Relaxed structures from a DFT study of the aqueous cleavage of the Ga-As bond of GaCl2(H2O)-AsH2 (a cluster model of GaAs) by HCl; 3 further explicit waters, its parts already together

They can include metastable forms and fragments. Learned potentials proposed many of the starting structures.

The reactants' complex (1 As, 3 Cl, 1 Ga, 11 H and 4 O atoms, singlet), relaxed in B3LYP-D4 in a continuum of water:
20
pbc="F F F"
O -1.345 -1.076 0.921
Ga -2.384 0.297 -0.087
Cl -2.912 1.666 1.609
Cl -4.208 -0.908 -0.587
As -1.021 1.234 -1.86
Cl 0.378 -2.824 -0.864
O 2.359 1.178 -1.246
O 2.18 -0.792 0.34
O 0.675 0.025 2.33
H -0.842 -1.699 0.316
H -0.655 -0.673 1.517
H -2.052 2.291 -2.235
H -1.509 0.239 -2.903
H 0.885 -0.314 3.216
H 1.441 1.349 -1.551
H 2.862 0.974 -2.051
H 1.6 -1.503 -0.101
H 2.274 0.002 -0.328
H 0.61 0.99 2.424
H 1.665 -0.456 1.142

The products' complex (1 As, 3 Cl, 1 Ga, 11 H and 4 O atoms, singlet), relaxed in B3LYP-D4 in a continuum of water:
20
pbc="F F F"
O 0.688 0.873 1.356
Ga 0.844 -0.856 2.18
Cl -1.06 -1.188 3.225
Cl 1.22 -2.345 0.601
As -2.417 -2.182 -0.716
Cl 2.551 -0.675 3.556
O 2.634 1.552 -0.175
O 0.907 1.352 -2.259
O -1.207 1.007 -0.442
H 1.509 1.167 0.815
H -0.093 0.953 0.719
H -2.451 -3.143 0.462
H -3.791 -2.586 -1.231
H -1.671 -3.147 -1.626
H 2.941 2.463 -0.045
H 2.106 1.564 -1.016
H 0.773 2.125 -2.828
H 0.086 1.281 -1.723
H -1.649 0.132 -0.525
H -1.921 1.655 -0.328

An intermediate (1 As, 3 Cl, 1 Ga, 11 H and 4 O atoms, singlet), relaxed in B3LYP-D4 in a continuum of water:
20
pbc="F F F"
O -0.782 -1.414 0.857
Ga -0.507 -0.082 2.215
Cl 0.79 -1.031 3.722
Cl -2.51 0.377 3.009
As 0.56 1.82 1.098
Cl 2.571 0.066 -1.866
O 1.435 -2.246 -0.167
O -2.139 -0.459 -1.104
O -0.338 1.012 -2.471
H 0.094 -1.757 0.456
H -1.344 -1.057 0.076
H -0.417 2.705 0.393
H 1.298 2.729 2.028
H 0.588 0.705 -2.305
H 2.082 -2.433 0.531
H 1.836 -1.51 -0.701
H -2.807 0.159 -0.769
H -1.498 0.099 -1.623
H 1.545 1.383 0.052
H -0.458 0.933 -3.43

An intermediate (1 As, 3 Cl, 1 Ga, 11 H and 4 O atoms, singlet), relaxed in B3LYP-D4 in a continuum of water:
20
pbc="F F F"
O -2.613 -0.841 0.103
Ga 1.886 2.179 0.618
Cl 2.825 4.15 0.249
Cl 3.461 0.605 0.611
As 0.219 1.706 -1.138
Cl 0.893 2.207 2.612
O -0.821 -1.823 -1.746
O -0.64 -0.758 2.005
O 1.136 -1.812 0.196
H -1.974 -0.777 0.858
H -1.031 1.059 -0.641
H -0.24 2.94 -1.847
H 0.724 0.806 -2.218
H 0.064 -1.123 1.411
H -1.06 -2.728 -1.996
H -1.544 -1.522 -1.142
H -3.302 -1.453 0.403
H -0.327 0.133 2.235
H 0.528 -1.807 -0.583
H 1.815 -1.142 0.011

An intermediate (1 As, 3 Cl, 1 Ga, 11 H and 4 O atoms, singlet), relaxed in B3LYP-D4 in a continuum of water:
20
pbc="F F F"
O 0.716 0.474 2.083
Ga -1.366 -0.513 -1.906
Cl -2.541 1.106 -0.805
Cl -1.753 -2.397 -0.67
As 1.012 -0.026 -2.093
Cl -2.525 -0.855 -3.811
O 2.584 -0.828 0.882
O 0.144 2.38 0.452
O -1.349 -1.049 2.242
H -0.117 -0.122 2.144
H 1.46 -0.077 1.644
H 0.785 1.359 -2.688
H 1.144 -0.698 -3.454
H 0.8 2.388 -0.266
H 2.334 -0.701 -0.058
H 2.542 -1.788 1.026
H 0.497 1.243 1.439
H -0.688 2.095 0.019
H -1.527 -1.446 1.364
H -2.15 -0.544 2.456
